Relaxed crystal structures

Cd2SbBr (I-42d), relaxed in r2SCAN+rVV10:
{"group": "I-42d", "cell": {"a": 6.328, "c": 13.653}, "sites": [["Cd", "8d", 0.2238, 0.25, 0.125], ["Sb", "4a", 0, 0, 0], ["Br", "4b", 0, 0, 0.5]]}
